Relaxed crystal structures

Co3ZnH (Pm-3m), relaxed in r2SCAN:
{"group": "Pm-3m", "cell": {"a": 3.605}, "sites": [["Co", "3c", 0, 0.5, 0.5], ["Zn", "1a", 0, 0, 0], ["H", "1b", 0.5, 0.5, 0.5]]}
